Relaxed structures from a DFT study of Sn on W's site in free-standing monolayer 2H-WS2

They can include metastable forms and reference structures, such as a clean host or a free molecule. Learned potentials proposed many of the starting structures, and made any amorphous part.

A slab (S72SnW35, charge +2, net moment 2 μB), relaxed in r2SCAN+rVV10:
108
Lattice="19.0199 0 0 -9.5099 16.4717 0 0 0 19" pbc="T T F"
S 3.186 1.839 7.949
S 6.357 1.836 7.935
S 9.514 1.832 7.93
S 12.68 1.835 7.934
S 0.005 2 7.928
S 1.611 4.649 7.918
S 4.771 4.586 7.934
S 7.934 4.576 7.934
S 11.098 4.573 7.938
S 14.26 4.572 7.934
S -1.592 4.659 7.913
S -3.175 7.334 7.936
S 0.003 7.35 7.935
S 3.18 7.338 7.932
S 6.348 7.316 7.933
S 9.514 7.312 7.934
S 12.68 7.316 7.93
S 4.745 10.048 7.932
S 7.924 10.046 7.933
S 11.098 10.048 7.935
S -4.747 10.054 7.933
S -1.583 10.07 7.931
S 1.582 10.068 7.932
S -6.296 12.768 7.921
S -3.152 12.801 7.936
S -0.003 12.807 7.931
S 3.146 12.794 7.934
S 6.289 12.752 7.918
S 9.511 12.793 7.948
S -7.806 15.488 7.918
S -4.695 15.54 7.921
S 4.678 15.52 7.913
S 7.779 15.467 7.927
S -1.57 15.555 7.933
S 1.571 15.554 7.936
S 15.879 1.813 7.959
W 6.364 -0.001 9.5
W 9.509 0.006 9.5
W 12.663 0.001 9.5
W 7.939 2.747 9.501
W 11.094 2.739 9.5
W 14.268 2.743 9.5
W 4.776 2.758 9.501
W -1.602 2.895 9.5
W 1.638 2.867 9.5
W 0.007 5.526 9.5
W 3.189 5.519 9.501
W 6.351 5.493 9.501
W 9.514 5.488 9.501
W 12.684 5.494 9.5
W 15.84 5.504 9.5
W 1.591 8.248 9.501
W 4.761 8.232 9.501
W 7.928 8.225 9.501
W 11.1 8.222 9.5
W 14.258 8.233 9.5
W -1.585 8.252 9.5
W -6.327 10.96 9.5
W -3.163 10.972 9.5
W -0.001 10.981 9.5
W 3.162 10.969 9.501
W 6.325 10.95 9.501
W 9.509 10.956 9.5
W -7.858 13.634 9.5
W 7.846 13.62 9.5
W -4.733 13.713 9.5
W -1.574 13.724 9.5
W 1.571 13.718 9.5
W 4.728 13.702 9.5
W 6.201 16.411 9.499
Sn -9.5 16.466 9.497
W -6.226 16.459 9.5
S 15.879 1.813 11.041
S 3.186 1.838 11.051
S 6.357 1.836 11.066
S 9.514 1.832 11.071
S 12.68 1.835 11.066
S 0.005 1.999 11.071
S 1.61 4.649 11.083
S 4.771 4.586 11.068
S 7.934 4.576 11.067
S 11.098 4.573 11.063
S 14.26 4.572 11.066
S -1.592 4.659 11.087
S -3.175 7.334 11.064
S 0.003 7.35 11.066
S 3.18 7.338 11.069
S 6.348 7.316 11.068
S 9.514 7.312 11.067
S 12.68 7.316 11.07
S 4.745 10.049 11.069
S 7.924 10.047 11.068
S 11.098 10.048 11.066
S -4.747 10.054 11.067
S -1.583 10.07 11.07
S 1.582 10.068 11.069
S -6.297 12.769 11.079
S -3.153 12.801 11.064
S -0.003 12.807 11.07
S 3.146 12.794 11.066
S 6.289 12.753 11.082
S 9.51 12.794 11.052
S -7.807 15.489 11.08
S -4.696 15.54 11.08
S 4.678 15.521 11.087
S 7.78 15.468 11.071
S -1.57 15.555 11.068
S 1.571 15.554 11.064

A slab (S72SnW35, charge +2), relaxed in r2SCAN+rVV10:
108
Lattice="19.0199 0 0 -9.5099 16.4717 0 0 0 19" pbc="T T F"
S 3.185 1.838 7.939
S 6.352 1.836 7.937
S 9.507 1.836 7.935
S 12.674 1.843 7.938
S -0.032 1.999 7.921
S 1.601 4.626 7.935
S 4.766 4.582 7.937
S 7.929 4.578 7.94
S 11.09 4.577 7.94
S 14.253 4.586 7.933
S -1.603 4.666 7.919
S -3.175 7.34 7.938
S 3.178 7.332 7.937
S 6.344 7.315 7.936
S 9.509 7.316 7.941
S 12.679 7.32 7.935
S 0.004 7.352 7.936
S 4.749 10.05 7.938
S -4.741 10.052 7.938
S -1.576 10.071 7.936
S 1.586 10.067 7.936
S 7.934 10.054 7.939
S 11.098 10.05 7.934
S -6.27 12.75 7.92
S -3.14 12.799 7.936
S 0.002 12.811 7.936
S 3.149 12.799 7.939
S 6.282 12.758 7.914
S -7.794 15.443 7.922
S -4.703 15.544 7.936
S 4.68 15.532 7.913
S 7.782 15.473 7.922
S -1.571 15.558 7.937
S 1.568 15.559 7.937
S 15.857 1.816 7.955
S 9.502 12.824 7.957
Sn 0.037 0.02 9.5
W 3.254 0.005 9.502
W 6.364 0.002 9.504
W 9.509 0.01 9.504
W 12.659 0.004 9.501
W 7.93 2.749 9.505
W 11.087 2.745 9.504
W 1.631 2.816 9.501
W 4.77 2.754 9.504
W 14.263 2.758 9.501
W -1.606 2.887 9.499
W -0.003 5.533 9.503
W 3.184 5.51 9.504
W 6.345 5.493 9.506
W 9.51 5.491 9.506
W 12.676 5.496 9.504
W 15.832 5.515 9.503
W 1.591 8.247 9.505
W 4.763 8.229 9.505
W 7.921 8.229 9.505
W 11.098 8.229 9.505
W 14.262 8.234 9.505
W -1.582 8.252 9.504
W -3.154 10.975 9.505
W 0.006 10.984 9.505
W 3.164 10.972 9.504
W 6.333 10.961 9.502
W 9.52 10.972 9.502
W 12.692 10.953 9.504
W -7.812 13.636 9.501
W 7.823 13.624 9.498
W -4.72 13.702 9.504
W -1.572 13.726 9.505
W 1.574 13.725 9.503
W 4.732 13.713 9.5
W 6.201 16.435 9.497
S 15.858 1.814 11.042
S 9.5 12.826 11.043
S 3.183 1.838 11.066
S 6.35 1.835 11.072
S 9.508 1.836 11.074
S 12.677 1.842 11.066
S -0.033 1.999 11.079
S 1.6 4.625 11.07
S 4.764 4.582 11.072
S 7.929 4.578 11.072
S 11.092 4.576 11.069
S 14.255 4.583 11.071
S -1.603 4.664 11.084
S -3.174 7.338 11.07
S 3.178 7.331 11.072
S 6.344 7.316 11.075
S 9.509 7.317 11.07
S 12.679 7.319 11.074
S 0.004 7.351 11.072
S -4.742 10.053 11.071
S -1.576 10.071 11.074
S 1.587 10.068 11.073
S 4.75 10.052 11.069
S 7.934 10.057 11.067
S 11.097 10.052 11.073
S -6.272 12.751 11.085
S -3.141 12.799 11.072
S 0.003 12.811 11.073
S 3.151 12.8 11.066
S 6.283 12.761 11.087
S -7.794 15.442 11.08
S -4.705 15.544 11.071
S 4.684 15.533 11.086
S 7.781 15.474 11.074
S -1.571 15.558 11.072
S 1.571 15.559 11.069

A slab (S72SnW35, net moment 2 μB), relaxed in r2SCAN+rVV10:
108
Lattice="19.0199 0 0 -9.5099 16.4717 0 0 0 19" pbc="T T F"
S 3.201 1.847 7.937
S 6.358 1.834 7.937
S 9.513 1.833 7.935
S 12.674 1.833 7.936
S -0.012 1.978 7.918
S -1.596 4.647 7.919
S 1.603 4.62 7.928
S 4.767 4.588 7.937
S 7.932 4.579 7.936
S 11.096 4.577 7.937
S 14.26 4.581 7.935
S -3.172 7.337 7.934
S 0.004 7.343 7.935
S 3.175 7.333 7.932
S 6.344 7.321 7.935
S 9.512 7.32 7.937
S 12.68 7.321 7.934
S -4.742 10.056 7.934
S -1.58 10.069 7.932
S 1.581 10.067 7.932
S 4.744 10.052 7.934
S 7.925 10.059 7.936
S 11.098 10.058 7.936
S -6.283 12.765 7.919
S -3.148 12.803 7.935
S -0.001 12.807 7.932
S 3.146 12.797 7.935
S 6.285 12.764 7.916
S -7.802 15.471 7.918
S -4.707 15.548 7.928
S 4.687 15.531 7.916
S 7.798 15.482 7.936
S -1.572 15.554 7.932
S 1.568 15.553 7.933
S 15.854 1.828 7.958
S 9.51 12.816 7.958
Sn 0.056 0.032 9.502
W 3.265 0.023 9.5
W 9.509 0.002 9.499
W 7.936 2.75 9.5
W 11.094 2.746 9.5
W 1.653 2.816 9.5
W 4.777 2.757 9.5
W 14.256 2.752 9.499
W -1.609 2.867 9.5
W -3.177 5.515 9.5
W 0.002 5.521 9.499
W 3.178 5.516 9.499
W 6.35 5.497 9.5
W 9.513 5.492 9.5
W 12.68 5.495 9.5
W -4.755 8.236 9.5
W -1.583 8.248 9.5
W 1.59 8.246 9.499
W 4.756 8.233 9.499
W 7.926 8.233 9.5
W 11.099 8.232 9.5
W -6.322 10.962 9.5
W -3.158 10.976 9.5
W 0 10.981 9.499
W 3.16 10.972 9.499
W 6.322 10.961 9.5
W 9.512 10.969 9.5
W -7.831 13.644 9.5
W 7.833 13.636 9.5
W -4.727 13.712 9.5
W -1.573 13.725 9.5
W 1.572 13.722 9.499
W 4.724 13.708 9.499
W 6.216 16.437 9.499
W -3.144 16.465 9.5
W 3.144 16.466 9.499
S 15.854 1.828 11.041
S 9.51 12.816 11.041
S 3.201 1.848 11.063
S 6.358 1.834 11.063
S 9.513 1.833 11.064
S 12.674 1.833 11.063
S -0.011 1.981 11.083
S -1.596 4.647 11.08
S 1.603 4.621 11.071
S 4.767 4.589 11.063
S 7.932 4.579 11.064
S 11.096 4.577 11.062
S 14.26 4.581 11.064
S -3.172 7.337 11.065
S 0.004 7.343 11.064
S 3.175 7.333 11.067
S 6.344 7.321 11.064
S 9.512 7.32 11.062
S 12.681 7.321 11.065
S -4.741 10.056 11.065
S -1.579 10.069 11.067
S 1.581 10.067 11.066
S 4.744 10.052 11.065
S 7.925 10.059 11.063
S 11.098 10.058 11.064
S -6.282 12.765 11.081
S -3.148 12.803 11.064
S -0.001 12.807 11.067
S 3.146 12.797 11.064
S 6.284 12.764 11.083
S -7.8 15.471 11.084
S -4.707 15.548 11.072
S 4.687 15.531 11.082
S 7.797 15.482 11.065
S -1.572 15.554 11.067
S 1.568 15.553 11.065

A slab (S72SnW35), relaxed in r2SCAN+rVV10:
108
Lattice="19.0199 0 0 -9.5099 16.4717 0 0 0 19" pbc="T T F"
S 3.178 1.834 7.948
S 6.351 1.836 7.935
S 9.513 1.833 7.934
S 12.675 1.835 7.934
S 15.85 1.833 7.948
S 0.004 1.991 7.917
S -1.596 4.636 7.927
S 1.602 4.636 7.928
S 4.766 4.582 7.935
S 7.93 4.578 7.936
S 11.096 4.578 7.936
S 14.26 4.581 7.934
S -3.172 7.334 7.934
S 0.003 7.347 7.933
S 3.177 7.335 7.933
S 6.345 7.321 7.934
S 9.513 7.319 7.936
S 12.681 7.32 7.934
S -4.744 10.057 7.934
S -1.579 10.069 7.932
S 1.584 10.069 7.933
S 4.748 10.056 7.933
S 7.927 10.057 7.934
S 11.098 10.058 7.935
S -6.294 12.771 7.927
S -3.146 12.8 7.933
S 0.002 12.809 7.933
S 3.151 12.8 7.933
S 6.298 12.77 7.928
S 9.513 12.808 7.948
S -7.785 15.479 7.917
S -4.695 15.541 7.928
S 4.699 15.54 7.927
S 7.789 15.476 7.917
S -1.569 15.555 7.933
S 1.574 15.555 7.933
Sn 0.001 0.001 9.5
W 6.367 -0.001 9.5
W 9.512 0.003 9.499
W 12.658 -0.001 9.499
W 7.933 2.748 9.499
W 11.094 2.747 9.499
W -1.617 2.839 9.5
W 1.625 2.839 9.5
W 4.769 2.753 9.5
W 14.257 2.752 9.499
W -3.178 5.513 9.499
W 0.003 5.528 9.5
W 3.184 5.514 9.5
W 6.346 5.495 9.499
W 9.513 5.491 9.499
W 12.68 5.495 9.499
W -4.754 8.236 9.499
W -1.583 8.248 9.499
W 1.589 8.248 9.499
W 4.76 8.236 9.499
W 7.927 8.232 9.499
W 11.099 8.232 9.499
W -6.324 10.962 9.499
W -3.159 10.976 9.499
W 0.002 10.982 9.499
W 3.164 10.976 9.499
W 6.329 10.961 9.5
W 9.512 10.969 9.5
W 7.865 13.649 9.5
W -7.861 13.65 9.5
W -4.722 13.71 9.5
W -1.573 13.723 9.499
W 1.578 13.723 9.499
W 4.726 13.709 9.5
W -6.239 16.459 9.5
W 6.244 16.456 9.5
S 3.178 1.834 11.052
S 6.352 1.836 11.064
S 9.513 1.833 11.064
S 12.674 1.835 11.064
S 15.85 1.833 11.051
S 0.004 1.99 11.083
S -1.596 4.636 11.072
S 1.602 4.636 11.072
S 4.766 4.582 11.064
S 7.93 4.578 11.063
S 11.096 4.578 11.062
S 14.26 4.581 11.064
S -3.172 7.335 11.065
S 0.003 7.347 11.066
S 3.177 7.335 11.065
S 6.345 7.321 11.064
S 9.513 7.319 11.063
S 12.681 7.32 11.064
S -4.744 10.057 11.065
S -1.579 10.069 11.066
S 1.584 10.069 11.066
S 4.748 10.056 11.065
S 7.927 10.057 11.064
S 11.098 10.057 11.064
S -6.294 12.771 11.072
S -3.146 12.8 11.065
S 0.002 12.809 11.066
S 3.151 12.8 11.066
S 6.298 12.769 11.072
S 9.513 12.807 11.052
S -7.786 15.479 11.083
S -4.694 15.541 11.072
S 4.698 15.54 11.072
S 7.789 15.476 11.083
S -1.569 15.555 11.065
S 1.574 15.555 11.065

A slab (S72SnW35, charge +1, net moment 1 μB), relaxed in r2SCAN+rVV10:
108
Lattice="19.0199 0 0 -9.5099 16.4717 0 0 0 19" pbc="T T F"
S 6.352 1.834 7.934
S 9.509 1.832 7.933
S 12.666 1.833 7.934
S -0.001 1.983 7.921
S -1.601 4.642 7.919
S 1.599 4.642 7.919
S 4.765 4.581 7.934
S 7.928 4.576 7.935
S 11.091 4.576 7.935
S 14.253 4.581 7.935
S -3.177 7.335 7.933
S -0.001 7.344 7.935
S 3.175 7.334 7.933
S 6.342 7.318 7.932
S 9.509 7.316 7.935
S 12.676 7.318 7.932
S -4.746 10.053 7.933
S -1.582 10.067 7.932
S 1.58 10.067 7.932
S 4.744 10.052 7.933
S 7.922 10.052 7.934
S 11.096 10.052 7.934
S -6.291 12.765 7.92
S -3.149 12.798 7.935
S -0.001 12.805 7.932
S 3.147 12.797 7.935
S 6.289 12.764 7.921
S -7.793 15.482 7.924
S -4.687 15.534 7.919
S 4.686 15.534 7.92
S 7.79 15.482 7.923
S -1.569 15.552 7.934
S 1.567 15.552 7.934
S 3.175 1.833 7.952
S 15.844 1.833 7.953
S 9.509 12.802 7.951
Sn -0.002 0.002 9.499
W 9.509 0.002 9.5
W 7.931 2.746 9.499
W 11.088 2.746 9.5
W 4.771 2.752 9.5
W 14.248 2.752 9.5
W -1.626 2.861 9.5
W 1.625 2.861 9.5
W -3.182 5.513 9.5
W -0.001 5.521 9.499
W 3.181 5.513 9.499
W 6.345 5.494 9.499
W 9.509 5.489 9.499
W 12.674 5.495 9.499
W -1.589 8.247 9.499
W 1.587 8.246 9.499
W 4.758 8.232 9.499
W 7.923 8.228 9.499
W 11.096 8.228 9.499
W 14.26 8.233 9.499
W -6.326 10.959 9.499
W -3.162 10.971 9.499
W -0.001 10.979 9.5
W 3.16 10.971 9.5
W 6.324 10.957 9.5
W 9.509 10.962 9.5
W -7.849 13.634 9.5
W 7.847 13.635 9.501
W -4.727 13.71 9.5
W -1.574 13.721 9.5
W 1.572 13.721 9.5
W 4.725 13.709 9.5
W -6.219 16.445 9.5
W 6.218 16.444 9.501
W -3.143 16.468 9.5
W 3.141 16.468 9.5
S 3.175 1.834 11.047
S 15.844 1.834 11.048
S 9.509 12.801 11.05
S 6.352 1.834 11.065
S 9.509 1.832 11.066
S 12.666 1.834 11.065
S -0.001 1.983 11.079
S -1.601 4.642 11.08
S 1.6 4.642 11.08
S 4.765 4.582 11.064
S 7.928 4.576 11.063
S 11.091 4.577 11.063
S 14.253 4.582 11.064
S -3.177 7.335 11.066
S -0.001 7.344 11.064
S 3.176 7.334 11.066
S 6.343 7.318 11.066
S 9.509 7.316 11.063
S 12.676 7.318 11.066
S -4.746 10.053 11.066
S -1.583 10.066 11.067
S 1.58 10.066 11.068
S 4.744 10.052 11.066
S 7.922 10.051 11.065
S 11.096 10.052 11.064
S -6.291 12.765 11.079
S -3.15 12.797 11.065
S -0.001 12.805 11.068
S 3.147 12.796 11.065
S 6.289 12.763 11.079
S -7.792 15.482 11.076
S -4.687 15.534 11.081
S 4.685 15.534 11.081
S 7.791 15.482 11.078
S -1.569 15.552 11.067
S 1.567 15.552 11.067

A slab (S72SnW35, charge +1, net moment 3 μB), relaxed in r2SCAN+rVV10:
108
Lattice="19.0199 0 0 -9.5099 16.4717 0 0 0 19" pbc="T T F"
S 6.349 1.833 7.935
S 9.507 1.831 7.932
S 12.666 1.833 7.935
S -0.003 1.979 7.924
S -1.603 4.642 7.917
S 1.598 4.641 7.918
S 4.763 4.581 7.934
S 7.926 4.575 7.935
S 11.089 4.575 7.935
S 14.252 4.581 7.934
S -3.179 7.335 7.932
S -0.002 7.343 7.935
S 3.173 7.334 7.933
S 6.34 7.317 7.932
S 9.507 7.315 7.935
S 12.674 7.317 7.932
S -4.748 10.052 7.933
S -1.584 10.067 7.931
S 1.578 10.066 7.932
S 4.742 10.051 7.933
S 7.921 10.052 7.935
S 11.094 10.052 7.935
S -6.291 12.762 7.919
S -3.152 12.797 7.935
S -0.003 12.805 7.932
S 3.146 12.797 7.936
S 6.286 12.762 7.919
S -7.796 15.478 7.925
S -4.691 15.533 7.919
S 4.685 15.533 7.919
S 7.791 15.48 7.925
S -1.572 15.552 7.934
S 1.566 15.552 7.933
S 3.173 1.831 7.953
S 15.842 1.831 7.954
S 9.507 12.803 7.953
W 9.507 0.002 9.5
W 7.929 2.745 9.499
W 11.086 2.745 9.499
W 4.768 2.752 9.5
W 14.247 2.752 9.499
W -1.627 2.863 9.5
W 1.622 2.861 9.5
W -3.184 5.513 9.499
W -0.002 5.52 9.499
W 3.178 5.513 9.499
W 6.343 5.493 9.499
W 9.508 5.489 9.499
W 12.672 5.494 9.499
W -1.591 8.247 9.499
W 1.586 8.246 9.499
W 4.756 8.232 9.499
W 7.921 8.227 9.499
W 11.094 8.227 9.499
W 14.259 8.232 9.499
W -6.327 10.958 9.5
W -3.163 10.97 9.499
W -0.003 10.979 9.5
W 3.158 10.97 9.5
W 6.322 10.957 9.5
W 9.507 10.961 9.5
W -7.845 13.631 9.501
W 7.84 13.631 9.502
W -4.73 13.709 9.5
W -1.575 13.721 9.5
W 1.57 13.721 9.5
W 4.725 13.708 9.5
W -6.22 16.445 9.501
W 6.215 16.444 9.501
W -3.146 16.467 9.5
W 3.141 16.467 9.5
Sn 9.509 16.469 9.5
S 3.173 1.832 11.048
S 15.842 1.832 11.047
S 9.507 12.802 11.049
S 6.35 1.833 11.065
S 9.508 1.832 11.066
S 12.665 1.833 11.064
S -0.004 1.98 11.076
S -1.603 4.643 11.081
S 1.598 4.642 11.081
S 4.763 4.582 11.064
S 7.926 4.576 11.063
S 11.089 4.576 11.063
S 14.252 4.582 11.064
S -3.179 7.335 11.065
S -0.003 7.343 11.063
S 3.173 7.334 11.066
S 6.34 7.317 11.066
S 9.507 7.315 11.063
S 12.674 7.317 11.066
S -4.747 10.051 11.066
S -1.584 10.066 11.067
S 1.578 10.066 11.068
S 4.742 10.051 11.066
S 7.921 10.051 11.065
S 11.094 10.051 11.065
S -6.29 12.762 11.082
S -3.151 12.797 11.064
S -0.003 12.805 11.068
S 3.145 12.796 11.065
S 6.285 12.761 11.082
S -7.795 15.478 11.077
S -4.69 15.533 11.082
S 4.685 15.533 11.083
S 7.792 15.48 11.078
S -1.571 15.552 11.067
S 1.566 15.552 11.066

A slab (S72SnW35, charge +1, net moment 3 μB), relaxed in HSE06:
108
Lattice="18.9535 0 0 -9.4768 16.4142 0 0 0 19" pbc="T T F"
S 6.331 1.827 7.94
S 9.478 1.826 7.938
S 12.624 1.828 7.939
S 0.001 1.976 7.931
S -1.593 4.629 7.921
S 1.596 4.629 7.922
S 4.75 4.567 7.94
S 7.902 4.561 7.94
S 11.054 4.561 7.94
S 14.206 4.568 7.939
S -3.164 7.311 7.937
S 0.001 7.32 7.939
S 3.166 7.31 7.938
S 6.322 7.293 7.938
S 9.478 7.291 7.941
S 12.634 7.294 7.938
S -4.727 10.018 7.938
S -1.575 10.033 7.936
S 1.576 10.033 7.936
S 4.728 10.017 7.938
S 7.896 10.017 7.94
S 11.06 10.018 7.94
S -6.264 12.719 7.923
S 6.266 12.717 7.922
S -3.137 12.754 7.94
S 0.001 12.761 7.936
S 3.138 12.753 7.94
S -7.765 15.426 7.933
S 7.765 15.424 7.93
S -4.67 15.48 7.923
S -1.563 15.499 7.938
S 1.563 15.498 7.937
S 4.671 15.479 7.921
S 3.167 1.827 7.96
S 15.789 1.827 7.959
S 9.478 12.758 7.96
Sn -0.001 0 9.499
W 9.477 0.003 9.5
W 4.757 2.745 9.5
W 7.905 2.737 9.5
W 11.051 2.737 9.499
W 14.199 2.745 9.499
W -1.618 2.857 9.499
W 1.62 2.856 9.5
W -3.168 5.497 9.499
W 0.001 5.503 9.499
W 3.17 5.496 9.5
W 6.324 5.475 9.5
W 9.478 5.471 9.5
W 12.632 5.476 9.499
W -1.581 8.219 9.499
W 1.583 8.219 9.5
W 4.743 8.204 9.5
W 7.897 8.2 9.5
W 11.059 8.2 9.5
W 14.213 8.205 9.5
W -6.3 10.921 9.501
W -3.148 10.934 9.5
W 0.001 10.942 9.5
W 3.15 10.933 9.5
W 6.302 10.92 9.5
W 9.478 10.922 9.501
W -7.811 13.583 9.501
W 7.812 13.583 9.5
W -4.71 13.662 9.501
W -1.566 13.674 9.5
W 1.568 13.674 9.5
W 4.711 13.662 9.5
W -6.192 16.387 9.501
W -3.131 16.41 9.501
W 3.132 16.41 9.499
W 6.193 16.386 9.499
S 3.167 1.828 11.041
S 15.789 1.827 11.039
S 9.477 12.758 11.042
S 6.331 1.828 11.061
S 9.478 1.826 11.062
S 12.625 1.828 11.059
S 0.001 1.976 11.068
S -1.593 4.629 11.077
S 1.595 4.629 11.078
S 4.749 4.567 11.06
S 7.902 4.561 11.059
S 11.054 4.561 11.059
S 14.206 4.567 11.059
S -3.163 7.311 11.061
S 0.001 7.32 11.06
S 3.165 7.31 11.062
S 6.322 7.293 11.062
S 9.478 7.291 11.06
S 12.634 7.293 11.062
S -4.726 10.018 11.062
S -1.574 10.033 11.063
S 1.576 10.032 11.063
S 4.728 10.017 11.062
S 7.896 10.017 11.061
S 11.06 10.017 11.061
S -6.264 12.719 11.079
S 6.265 12.718 11.078
S -3.136 12.754 11.06
S 0.001 12.761 11.063
S 3.138 12.753 11.06
S -7.766 15.426 11.069
S 7.765 15.425 11.068
S -4.67 15.48 11.079
S -1.562 15.498 11.062
S 1.564 15.499 11.062
S 4.671 15.48 11.078

A slab (S72SnW35, charge +1, net moment 1 μB), relaxed in HSE06:
108
Lattice="18.9535 0 0 -9.4768 16.4142 0 0 0 19" pbc="T T F"
S 6.331 1.829 7.94
S 9.477 1.827 7.938
S 12.623 1.829 7.939
S 0 1.98 7.928
S -1.594 4.63 7.922
S 1.595 4.629 7.922
S 4.749 4.568 7.94
S 7.901 4.562 7.94
S 11.053 4.563 7.94
S 14.205 4.568 7.939
S -3.165 7.312 7.937
S 0 7.321 7.939
S 3.165 7.311 7.938
S 6.321 7.294 7.938
S 9.477 7.292 7.941
S 12.633 7.295 7.938
S -4.728 10.02 7.938
S -1.576 10.034 7.936
S 1.576 10.034 7.936
S 4.728 10.019 7.938
S 7.895 10.019 7.94
S 11.059 10.019 7.94
S -6.267 12.722 7.925
S 6.267 12.72 7.924
S -3.138 12.755 7.94
S 0 12.762 7.936
S 3.137 12.754 7.939
S -7.764 15.43 7.932
S 7.763 15.428 7.93
S -4.67 15.482 7.923
S -1.563 15.5 7.938
S 1.562 15.5 7.937
S 4.669 15.481 7.922
S 3.166 1.829 7.959
S 15.789 1.83 7.958
S 9.477 12.758 7.958
Sn -0.002 0.005 9.499
W 9.477 0.004 9.5
W 4.756 2.745 9.5
W 7.904 2.739 9.5
W 11.05 2.739 9.499
W 14.198 2.745 9.499
W -1.62 2.857 9.499
W 1.62 2.856 9.5
W -3.169 5.498 9.499
W 0 5.504 9.499
W 3.17 5.497 9.5
W 6.323 5.477 9.5
W 9.477 5.472 9.5
W 12.631 5.477 9.499
W -1.582 8.22 9.5
W 1.583 8.22 9.5
W 4.742 8.206 9.5
W 7.896 8.201 9.5
W 11.058 8.202 9.5
W 14.212 8.207 9.5
W -6.302 10.923 9.501
W -3.149 10.935 9.5
W 0 10.943 9.5
W 3.15 10.935 9.5
W 6.302 10.921 9.5
W 9.477 10.924 9.501
W -7.817 13.587 9.501
W 7.817 13.586 9.5
W -4.71 13.664 9.501
W -1.567 13.675 9.5
W 1.567 13.675 9.5
W 4.709 13.663 9.5
W -6.194 16.388 9.501
W -3.131 16.412 9.501
W 3.131 16.412 9.499
W 6.194 16.388 9.499
S 3.166 1.83 11.042
S 15.789 1.83 11.04
S 9.476 12.758 11.043
S 6.331 1.829 11.061
S 9.477 1.828 11.062
S 12.623 1.829 11.06
S 0 1.98 11.071
S -1.594 4.63 11.076
S 1.595 4.63 11.077
S 4.749 4.568 11.06
S 7.901 4.562 11.06
S 11.053 4.562 11.059
S 14.205 4.568 11.059
S -3.164 7.312 11.061
S 0 7.321 11.06
S 3.165 7.311 11.062
S 6.321 7.294 11.062
S 9.477 7.292 11.06
S 12.633 7.295 11.062
S -4.728 10.019 11.062
S -1.575 10.034 11.063
S 1.576 10.034 11.063
S 4.728 10.019 11.062
S 7.895 10.018 11.061
S 11.059 10.019 11.061
S -6.266 12.721 11.077
S 6.266 12.721 11.076
S -3.137 12.755 11.061
S 0 12.762 11.063
S 3.137 12.755 11.06
S -7.765 15.43 11.069
S 7.763 15.429 11.068
S -4.67 15.481 11.078
S -1.562 15.5 11.062
S 1.563 15.5 11.062
S 4.669 15.482 11.077

A slab (S72SnW35, charge +1, net moment 1 μB), relaxed in HSE06:
108
Lattice="18.9535 0 0 -9.4768 16.4142 0 0 0 19" pbc="T T F"
S 6.33 1.827 7.94
S 9.476 1.827 7.938
S 12.622 1.828 7.938
S 0 1.979 7.928
S -1.595 4.629 7.922
S 1.594 4.628 7.922
S 4.748 4.567 7.94
S 7.9 4.561 7.941
S 11.052 4.562 7.94
S 14.204 4.568 7.939
S -3.165 7.311 7.937
S 0 7.32 7.939
S 3.164 7.31 7.938
S 6.32 7.293 7.938
S 9.476 7.291 7.941
S 12.632 7.294 7.938
S -4.729 10.019 7.938
S -1.577 10.033 7.936
S 1.575 10.033 7.937
S 4.727 10.018 7.938
S 7.894 10.017 7.94
S 11.058 10.018 7.94
S -6.267 12.72 7.925
S 6.265 12.719 7.924
S -3.138 12.754 7.94
S -0.001 12.761 7.936
S 3.136 12.753 7.939
S -7.765 15.428 7.933
S 7.762 15.427 7.93
S -4.671 15.48 7.924
S -1.564 15.499 7.938
S 1.561 15.498 7.937
S 4.668 15.48 7.922
S 3.165 1.828 7.959
S 15.788 1.829 7.958
S 9.476 12.757 7.958
Sn -0.003 0.004 9.499
W 9.476 0.003 9.5
W 4.756 2.744 9.501
W 7.903 2.737 9.5
W 11.049 2.738 9.499
W 14.197 2.744 9.499
W -1.621 2.856 9.499
W 1.62 2.855 9.5
W -3.17 5.497 9.499
W -0.001 5.503 9.499
W 3.169 5.496 9.5
W 6.323 5.476 9.5
W 9.476 5.471 9.5
W 12.63 5.476 9.499
W -1.583 8.219 9.5
W 1.582 8.219 9.5
W 4.741 8.205 9.5
W 7.895 8.2 9.501
W 11.057 8.2 9.5
W 14.211 8.205 9.5
W -6.302 10.921 9.501
W -3.15 10.934 9.5
W -0.001 10.942 9.5
W 3.149 10.934 9.5
W 6.301 10.92 9.5
W 9.476 10.923 9.501
W -7.818 13.586 9.501
W 7.816 13.585 9.5
W -4.71 13.662 9.501
W -1.568 13.674 9.5
W 1.566 13.674 9.5
W 4.708 13.662 9.499
W -6.195 16.387 9.501
W -3.132 16.411 9.501
W 3.13 16.411 9.499
W 6.193 16.387 9.498
S 3.165 1.829 11.042
S 15.788 1.829 11.039
S 9.475 12.757 11.043
S 6.33 1.828 11.061
S 9.476 1.827 11.062
S 12.622 1.828 11.059
S -0.001 1.979 11.07
S -1.595 4.629 11.076
S 1.593 4.628 11.077
S 4.748 4.567 11.06
S 7.9 4.561 11.06
S 11.053 4.561 11.059
S 14.205 4.567 11.059
S -3.165 7.311 11.061
S -0.001 7.32 11.06
S 3.164 7.31 11.062
S 6.32 7.293 11.063
S 9.476 7.291 11.06
S 12.632 7.293 11.062
S -4.728 10.018 11.062
S -1.576 10.033 11.063
S 1.575 10.033 11.063
S 4.727 10.018 11.062
S 7.894 10.017 11.061
S 11.058 10.018 11.061
S -6.267 12.72 11.077
S 6.265 12.719 11.076
S -3.138 12.754 11.061
S -0.001 12.761 11.063
S 3.136 12.754 11.06
S -7.766 15.429 11.068
S 7.762 15.428 11.068
S -4.67 15.48 11.078
S -1.563 15.498 11.062
S 1.562 15.499 11.062
S 4.668 15.48 11.076
